Relaxed structures from a DFT study of Al substituting for Ir at the coincidence interface of IrAl(110) with Ta-terminated WC-type TaN(0001)

They can include metastable forms and reference structures, such as a clean host or a free molecule. Learned potentials proposed many of the starting structures, and made any amorphous part.

A slab (Al54Ir54N48Ta64), relaxed in r2SCAN with the first 50 atoms held:
220
Lattice="8.9807 4.2335 0 -8.9807 8.4671 0 0 0 34.85" pbc="T T F"
N -1.95 5.707 13.745
N 2.542 7.819 13.743
N -0.244 8.087 13.735
N -3.048 8.346 13.741
N 0.279 0.396 13.771
N 4.77 2.49 13.796
N 1.943 2.751 13.801
N -0.867 3.027 13.798
N 6.431 4.882 13.774
N 3.621 5.139 13.768
N 0.834 5.423 13.755
N -4.744 5.977 13.754
N 5.324 7.54 13.77
N -5.87 8.606 13.757
N 1.433 10.465 13.773
N -1.383 10.711 13.787
Ta 7.754 3.913 15.245
Ta 4.907 4.146 15.25
Ta 2.093 4.402 15.232
Ta -0.686 4.708 15.226
Ta -3.432 4.993 15.222
Ta 3.816 6.78 15.239
Ta 1.089 7.094 15.209
Ta -1.684 7.385 15.189
Ta -4.498 7.653 15.209
Ta -7.346 7.911 15.234
Ta 2.78 9.493 15.228
Ta -0.026 9.739 15.248
Ta 3.264 1.744 15.273
Ta 0.398 1.987 15.285
Ta 6.559 6.486 15.271
Ta -2.857 9.975 15.262
Ir -1.328 6.019 17.545
Ir 1.797 1.844 17.639
Al -2.725 3.888 17.629
Al 6.279 3.965 17.634
Ir 1.757 6.003 17.62
Ir -4.348 6.069 17.555
Al 3.213 8.14 17.605
Al -5.789 8.193 17.612
Al -2.82 8.19 17.594
Al 0.174 8.168 17.595
Ir -4.238 10.334 17.624
Ir -1.291 10.347 17.609
Ir 1.663 10.329 17.58
Al 0.239 12.428 17.623
Ir -1.173 1.817 17.67
Al 0.322 3.906 17.663
Al 3.326 3.947 17.651
Ir 4.801 6.023 17.682
Ta 3.279 1.807 6.509
Ta 0.473 2.071 6.51
Ta -2.334 2.334 6.508
Ta 7.769 3.925 6.51
Ta 4.963 4.188 6.51
Ta 2.157 4.451 6.507
Ta -0.649 4.715 6.504
Ta -3.456 4.981 6.502
Ta 3.841 6.833 6.505
Ta 1.035 7.098 6.501
Ta -1.772 7.364 6.5
Ta -4.579 7.629 6.503
Ta -7.386 7.894 6.507
Ta 2.719 9.481 6.502
Ta -0.088 9.746 6.503
Ta -2.895 10.011 6.506
N 0.283 0.398 7.984
N 4.774 2.515 7.984
N 1.967 2.777 7.985
N -0.839 3.041 7.984
N 6.457 4.895 7.985
N 3.651 5.158 7.983
N 0.846 5.423 7.979
N -1.96 5.689 7.976
N -4.766 5.955 7.976
N 5.336 7.54 7.98
N 2.531 7.806 7.977
N -0.275 8.072 7.974
N -3.082 8.338 7.976
N -5.89 8.602 7.98
N 1.408 10.454 7.978
N -1.399 10.719 7.981
Ta 3.28 1.801 9.415
Ta 0.473 2.064 9.418
Ta -2.333 2.328 9.415
Ta 7.771 3.917 9.416
Ta 4.963 4.18 9.416
Ta 2.157 4.444 9.413
Ta -0.648 4.709 9.409
Ta -3.453 4.975 9.406
Ta 3.842 6.826 9.409
Ta 1.038 7.092 9.403
Ta -1.768 7.358 9.401
Ta -4.575 7.623 9.405
Ta -7.383 7.888 9.412
Ta 2.722 9.475 9.405
Ta -0.084 9.741 9.408
Ta -2.892 10.005 9.411
N 0.283 0.394 10.876
N 4.774 2.51 10.875
N 1.964 2.772 10.877
N -0.843 3.036 10.876
N 6.455 4.889 10.878
N 3.649 5.152 10.874
N 0.844 5.419 10.866
N -1.959 5.686 10.861
N -4.762 5.955 10.861
N 5.335 7.536 10.869
N 2.534 7.805 10.861
N -0.269 8.073 10.857
N -3.077 8.337 10.859
N -5.887 8.599 10.867
N 1.413 10.454 10.865
N -1.396 10.717 10.87
Ta 3.279 1.799 12.335
Ta 0.464 2.061 12.34
Ta -2.342 2.325 12.334
Ta 7.767 3.916 12.336
Ta 4.955 4.175 12.337
Ta 2.148 4.439 12.328
Ta -0.653 4.707 12.321
Ta -3.453 4.978 12.316
Ta 3.838 6.826 12.322
Ta 1.041 7.096 12.309
Ta -1.759 7.364 12.303
Ta -4.567 7.629 12.313
Ta -7.38 7.891 12.328
Ta 2.728 9.482 12.316
Ta -0.077 9.747 12.321
Ta -2.888 10.007 12.328
Al -5.768 6.038 19.7
Al -2.776 6.035 19.68
Al 0.229 6.04 19.685
Al 3.242 6.046 19.731
Ir -1.275 8.158 19.736
Ir 1.72 8.159 19.738
Al -2.746 10.283 19.749
Al 0.231 10.278 19.724
Al 0.267 1.815 19.78
Al 3.255 1.817 19.77
Ir -1.245 3.923 19.772
Ir 1.762 3.918 19.799
Ir 4.756 3.924 19.818
Ir 7.74 3.936 19.812
Al 6.251 6.048 19.768
Ir -7.24 8.174 19.785
Ir -4.259 8.169 19.757
Ir 4.725 8.161 19.755
Ir -4.253 6.044 21.843
Ir -1.258 6.045 21.84
Ir -1.248 1.817 21.89
Ir 1.748 1.809 21.891
Al -2.753 3.933 21.869
Al 0.247 3.933 21.882
Al 3.246 3.929 21.896
Al 6.239 3.926 21.901
Ir 1.737 6.047 21.852
Ir 4.735 6.051 21.876
Al -5.743 8.156 21.881
Al -2.754 8.154 21.866
Al 0.237 8.155 21.857
Al 3.23 8.161 21.86
Ir -4.24 10.269 21.884
Ir -1.251 10.268 21.869
Ir 1.737 10.273 21.853
Al 0.248 12.392 21.894
Al 0.247 1.81 24.012
Al 3.242 1.807 24.012
Ir -1.254 3.932 23.968
Ir 1.742 3.93 23.975
Ir 4.737 3.926 23.982
Ir 7.731 3.923 23.981
Al -5.743 6.041 23.99
Al -2.751 6.043 23.986
Al 0.241 6.045 23.987
Al 3.235 6.046 23.996
Al 6.23 6.046 24.006
Ir -7.239 8.155 23.976
Ir -4.246 8.154 23.97
Ir -1.253 8.156 23.962
Ir 1.738 8.16 23.958
Ir 4.732 8.164 23.962
Al -2.747 10.271 24.007
Al 0.245 10.272 23.998
Ir -4.246 6.041 26.042
Ir -1.253 6.043 26.04
Ir 1.74 6.045 26.042
Ir 4.733 6.044 26.048
Ir -1.251 10.273 26.05
Ir 1.742 10.273 26.045
Ir -1.253 1.81 26.052
Ir 1.742 1.808 26.054
Al -2.751 3.928 26.141
Al 0.243 3.928 26.145
Al 3.238 3.927 26.15
Al -5.742 8.156 26.147
Al -2.749 8.156 26.143
Al 0.244 8.158 26.139
Al 3.237 8.16 26.139
Ir -4.244 10.273 26.054
Al 6.232 3.925 26.152
Al 0.246 12.391 26.151
Ir -1.254 3.926 28.126
Ir 1.739 3.926 28.129
Ir 4.734 3.925 28.132
Ir 7.729 3.924 28.132
Ir -7.238 8.156 28.131
Ir -4.245 8.156 28.128
Ir -1.252 8.157 28.125
Ir 1.741 8.159 28.124
Ir 4.733 8.159 28.125
Al -5.742 6.041 28.346
Al -2.749 6.041 28.343
Al 0.244 6.043 28.343
Al 3.235 6.042 28.346
Al 6.23 6.043 28.349
Al 0.245 10.274 28.349
Al 0.244 1.808 28.352
Al 3.239 1.808 28.352
Al -2.748 10.274 28.352
